Relaxed structures from a DFT study of a neutral In atom on Ga's site in clean GaN(0001)-2×2 with Ga adatoms, strained by +3.0% in its plane

They can include metastable forms and reference structures, such as a clean host or a free molecule. Learned potentials proposed many of the starting structures, and made any amorphous part.

A slab (B3F9Ga62H9InN60), relaxed in r2SCAN+rVV10 with the first 45 atoms held:
144
Lattice="11.3353 0 0 -5.6676 9.8166 0 0 0 27.5" pbc="T T F"
F 0.6 0.077 6
F 2.601 1.078 6
F 8.135 2.116 6
F 6.267 3.35 6
F 8.269 4.351 6
F 2.467 5.389 6
F 0.599 6.622 6
F 2.601 7.623 6
F -3.201 8.661 6
B 1.889 0 6.457
B 7.557 3.272 6.457
B 1.889 6.544 6.457
H 7.557 0 6.987
H -0.945 1.636 6.987
H 4.723 1.636 6.987
H 1.889 3.272 6.987
H -0.945 4.908 6.987
H 4.723 4.908 6.987
H -3.778 6.544 6.987
H -0.945 8.181 6.987
H 4.723 8.181 6.987
N 1.889 0 7.997
N 7.557 0 7.997
N -0.945 1.636 7.997
N 4.723 1.636 7.997
N 1.889 3.272 7.997
N 7.557 3.272 7.997
N -0.945 4.908 7.997
N 4.723 4.908 7.997
N -3.778 6.544 7.997
N 1.889 6.544 7.997
N -0.945 8.181 7.997
N 4.723 8.181 7.997
Ga 3.778 0 8.622
Ga 9.446 0 8.622
Ga 0.945 1.636 8.622
Ga 6.612 1.636 8.622
Ga -1.889 3.272 8.622
Ga 3.778 3.272 8.622
Ga 0.945 4.908 8.622
Ga 6.612 4.908 8.622
Ga -1.889 6.544 8.622
Ga 3.778 6.544 8.622
Ga -4.723 8.181 8.622
Ga 0.945 8.181 8.622
N 0.941 1.643 10.585
N 6.609 1.629 10.57
N -1.889 3.28 10.563
N 3.789 3.275 10.554
N 0.938 4.912 10.563
N 6.608 4.915 10.562
N -1.889 6.545 10.561
N 3.786 6.545 10.57
N 0.941 8.187 10.562
N 6.606 8.163 10.562
N -1.871 9.814 10.563
N 3.771 9.809 10.554
Ga -3.765 9.794 11.15
Ga 4.724 1.634 11.19
Ga 10.366 1.638 11.169
Ga 1.9 3.294 11.169
Ga 7.549 3.277 11.17
Ga -0.943 4.906 11.19
Ga 4.732 4.915 11.188
Ga 7.555 6.535 11.188
Ga 1.889 6.554 11.17
Ga -0.936 8.178 11.188
Ga 4.724 8.179 11.19
Ga 1.879 9.812 11.188
N 4.715 1.637 13.135
N 10.25 1.635 13.094
N 7.527 3.283 13.122
N 1.961 3.393 13.094
N -0.942 4.903 13.135
N 4.747 4.927 13.132
N 7.564 6.513 13.131
N 1.894 6.575 13.122
N -0.921 8.159 13.132
N 4.726 8.188 13.135
N -3.708 9.695 13.083
N 1.861 9.806 13.132
Ga 6.61 1.638 13.737
Ga 3.806 3.304 13.742
Ga 9.403 3.28 13.737
Ga 0.96 4.95 13.737
Ga -1.888 6.541 13.742
Ga 3.778 6.548 13.737
Ga 6.628 8.143 13.737
Ga -1.864 9.785 13.737
Ga 3.737 9.809 13.742
In 0.946 1.634 13.785
Ga 6.613 4.907 13.771
Ga 0.945 8.179 13.771
N 9.436 0.009 15.681
N 6.62 1.637 15.677
N 3.775 3.285 15.681
N 9.436 3.264 15.678
N 0.957 4.913 15.678
N 6.612 4.908 15.744
N 3.774 6.538 15.677
N -1.893 6.552 15.68
N -4.71 8.177 15.678
N 0.945 8.18 15.744
N -1.893 9.804 15.678
N 0.945 1.636 15.941
Ga 7.568 0.03 16.323
Ga 4.721 1.636 16.287
Ga 7.569 3.243 16.324
Ga -0.944 4.906 16.287
Ga 4.692 4.913 16.323
Ga 1.909 6.519 16.324
Ga -3.759 6.57 16.323
Ga -0.976 8.177 16.323
Ga 4.724 8.182 16.287
Ga 10.319 1.637 16.365
Ga 1.925 3.335 16.365
Ga -3.743 9.755 16.365
N 4.718 1.636 18.149
N -0.942 4.903 18.149
N 4.726 8.185 18.149
N 7.564 0.015 18.298
N 10.353 1.637 18.33
N 1.908 3.305 18.331
N 7.564 3.258 18.298
N 4.707 4.909 18.297
N 1.898 6.531 18.298
N -3.77 6.558 18.298
N -0.961 8.18 18.297
N -3.759 9.784 18.33
Ga 0.945 1.636 18.504
Ga 6.612 4.909 18.56
Ga 0.945 8.181 18.561
Ga 3.802 0.025 19.032
Ga 6.582 1.637 19.016
Ga 3.802 3.247 19.031
Ga -1.879 3.305 19.032
Ga 0.911 4.916 19.032
Ga -1.874 6.518 19.015
Ga 3.794 6.571 19.016
Ga 6.579 8.174 19.032
Ga 3.789 9.784 19.031
Ga 4.738 1.636 20.636
Ga -0.953 4.921 20.636
Ga 4.715 8.167 20.636
